Relaxed structures: Hf5Ru6Sn

One point defect at a time was put into Hf5Ru6Sn: Ru vacancy (14-fold site); Hf vacancy (site 3 of 3); B interstitial. The perfect cell has 24 atoms. Its lattice was held, and the atoms relaxed.

Hf5Ru6Sn (Immm), relaxed in r2SCAN+rVV10:
{"group": "Immm", "cell": {"a": 4.541, "b": 6.432, "c": 13.643}, "sites": [["Hf", "2a", 0, 0, 0], ["Hf", "4i", 0, 0, 0.3372], ["Hf", "4j", 0, 0.5, 0.3319], ["Ru", "4h", 0, 0.2554, 0.5], ["Ru", "8l", 0, 0.2476, 0.1681], ["Sn", "2d", 0, 0.5, 0]]}

A neutral Ru vacancy (14-fold site) in Hf5Ru6Sn (Immm), 24-atom cell, relaxed in r2SCAN:
23
Lattice="4.555 6.4525 0 -4.555 6.4525 0 -2.2775 -3.2262 6.8436" pbc="T T T"
Sn -0.044 3.257 0
Ru 2.279 4.877 0
Hf -4.497 6.398 0
Hf -0.056 6.403 0
Ru -2.271 8.029 0
Ru 2.271 7.974 0
Sn 0.044 9.701 0
Hf 2.276 3.228 2.216
Hf -2.276 3.268 2.151
Ru -0.003 1.594 2.282
Ru -4.562 4.85 2.328
Ru 0.006 4.869 2.335
Hf -2.273 6.446 2.29
Hf 2.273 6.464 2.302
Ru 0.002 8.049 2.304
Ru -2.271 1.643 4.509
Hf -0.004 3.237 4.542
Ru -2.276 4.823 4.539
Ru -2.284 8.076 4.516
Hf -0.002 0.002 4.627
Hf -4.55 3.22 4.554
Ru 2.274 4.82 4.562
Hf 0.001 6.494 4.692

A neutral Ru vacancy (14-fold site) in Hf5Ru6Sn (Immm), 24-atom cell, relaxed in PBEsol:
23
Lattice="4.5281 6.4105 0 -4.5281 6.4105 0 -2.2641 -3.2053 6.8015" pbc="T T T"
Sn -0.049 3.24 0
Ru 2.266 4.847 0
Hf -4.469 6.357 0
Hf -0.058 6.362 0
Ru 2.258 7.917 0
Ru -2.257 7.978 0
Sn 0.048 9.642 0
Hf -2.263 3.246 2.137
Hf 2.262 3.207 2.201
Ru -0.004 1.582 2.268
Ru -4.537 4.819 2.317
Ru 0.008 4.839 2.324
Hf -2.26 6.403 2.275
Hf 2.26 6.421 2.288
Ru 0.003 7.995 2.292
Ru -2.256 1.634 4.477
Hf -4.524 3.198 4.527
Hf -0.004 3.215 4.513
Ru -2.261 4.79 4.509
Ru 2.26 4.787 4.534
Ru -2.272 8.024 4.485
Hf -0.002 0.002 4.6
Hf 0.001 6.452 4.664

A neutral Hf vacancy (site 3 of 3) in Hf5Ru6Sn (Immm), 24-atom cell, relaxed in r2SCAN:
23
Lattice="4.555 6.4525 0 -4.555 6.4525 0 -2.2775 -3.2262 6.8436" pbc="T T T"
Sn 0 3.226 0.003
Hf 0.07 6.448 0.074
Hf 4.485 6.457 0.074
Hf -2.29 3.139 2.221
Hf 2.29 3.314 2.221
Ru 0.054 1.627 2.307
Ru -4.501 4.819 2.309
Ru -0.054 4.826 2.307
Hf -2.278 6.452 2.315
Ru -0.054 8.086 2.309
Hf -0.086 0.003 4.549
Hf 0 3.226 4.537
Hf 0.086 6.449 4.549
Ru -2.284 1.677 4.576
Hf -4.555 3.226 4.581
Ru -2.282 4.838 4.555
Ru 2.284 4.776 4.576
Ru -2.273 8.067 4.555
Ru -4.557 1.644 6.842
Ru 0.003 1.618 6.772
Ru -4.553 4.809 6.842
Ru -0.003 4.835 6.772
Sn -2.277 6.452 6.82

A neutral Hf vacancy (site 3 of 3) in Hf5Ru6Sn (Immm), 24-atom cell, relaxed in PBEsol:
23
Lattice="4.5281 6.4105 0 -4.5281 6.4105 0 -2.2641 -3.2053 6.8015" pbc="T T T"
Sn 0 3.205 0.001
Hf 0.07 6.407 0.075
Hf 4.458 6.414 0.075
Hf -2.276 3.114 2.208
Hf 2.276 3.297 2.208
Ru 0.05 1.613 2.294
Ru -4.478 4.79 2.295
Ru -0.05 4.798 2.294
Hf -2.264 6.411 2.3
Ru -0.05 8.031 2.295
Hf -0.085 0.002 4.519
Ru -2.27 1.663 4.542
Hf 0 3.205 4.509
Ru 2.27 4.747 4.542
Ru -2.269 4.805 4.526
Hf 0.085 6.408 4.519
Ru -2.26 8.016 4.526
Hf -4.528 3.205 4.553
Ru 0.002 1.611 6.734
Ru -0.002 4.8 6.734
Ru -4.53 1.633 6.8
Ru -4.527 4.778 6.8
Sn -2.264 6.411 6.78

A neutral B interstitial in Hf5Ru6Sn (Immm), 24-atom cell, relaxed in r2SCAN:
25
Lattice="4.555 6.4525 0 -4.555 6.4525 0 -2.2775 -3.2262 6.8436" pbc="T T T"
Sn -0.025 3.195 0
Ru 2.246 4.836 0
Ru -2.267 8.007 0.027
Ru 2.258 8.006 0.001
Sn -0.025 9.647 0
Hf -0.018 12.841 0.03
Ru -0.207 4.811 2.096
Hf -2.354 3.18 2.22
Hf -2.272 9.612 2.21
Ru -0.038 1.575 2.291
Ru -4.581 4.815 2.326
Hf -2.338 6.438 2.285
Hf 2.288 6.473 2.265
Ru -0.035 8.01 2.296
B 1.113 4.808 3.422
Ru -2.303 4.801 4.518
Ru -2.293 8.058 4.548
Ru -2.29 1.588 4.553
Hf -0.061 3.143 4.579
Hf -4.545 3.177 4.559
Hf -4.53 6.436 4.624
Hf -0.057 6.456 4.634
Ru 2.434 4.805 4.748
Ru -4.617 1.609 6.817
Hf -2.31 3.228 6.815

A neutral B interstitial in Hf5Ru6Sn (Immm), 24-atom cell, relaxed in PBEsol:
25
Lattice="4.5281 6.4105 0 -4.5281 6.4105 0 -2.2641 -3.2053 6.8015" pbc="T T T"
Sn -0.025 3.174 0
Ru 2.232 4.804 0.002
Ru -2.254 7.955 0.027
Sn -0.025 9.585 0
Hf -0.02 12.755 0.032
Ru -0.217 4.783 2.075
Hf -2.342 3.157 2.206
Hf -2.261 9.552 2.199
Ru -0.039 1.566 2.277
Ru -4.554 4.783 2.314
Hf -2.327 6.399 2.271
Hf 2.271 6.428 2.254
Ru -0.036 7.957 2.281
B 1.107 4.777 3.401
Ru -2.275 1.577 4.526
Hf -0.058 3.125 4.549
Hf -4.516 3.154 4.531
Ru -2.289 4.77 4.488
Ru -2.279 8.007 4.521
Hf -4.501 6.397 4.596
Hf -0.054 6.411 4.603
Ru 2.43 4.77 4.727
Ru -4.589 1.598 6.775
Hf -2.295 3.209 6.77
Ru -0.018 4.749 6.801

A neutral B interstitial in Hf5Ru6Sn (Immm), 24-atom cell, relaxed in r2SCAN+rVV10:
25
Lattice="4.541 6.432 0 -4.541 6.432 0 -2.2705 -3.216 6.8214" pbc="T T T"
Sn -0.025 3.185 0
Ru 2.239 4.82 0.001
Ru -2.26 7.982 0.027
Ru 2.251 7.982 0
Sn -0.025 9.617 0
Hf -0.018 12.799 0.031
Ru -0.208 4.796 2.088
Hf -2.347 3.169 2.213
Hf -2.265 9.581 2.202
Ru -0.038 1.571 2.283
Ru -4.567 4.799 2.319
Hf -2.332 6.419 2.278
Hf 2.281 6.453 2.258
Ru -0.035 7.984 2.288
B 1.11 4.793 3.411
Ru -2.283 1.582 4.539
Hf -4.53 3.167 4.544
Ru -2.295 4.786 4.504
Ru -2.286 8.033 4.534
Hf -0.061 3.133 4.565
Hf -4.515 6.416 4.609
Hf -0.056 6.436 4.62
Ru 2.428 4.789 4.734
Ru -4.602 1.604 6.796
Hf -2.303 3.218 6.792
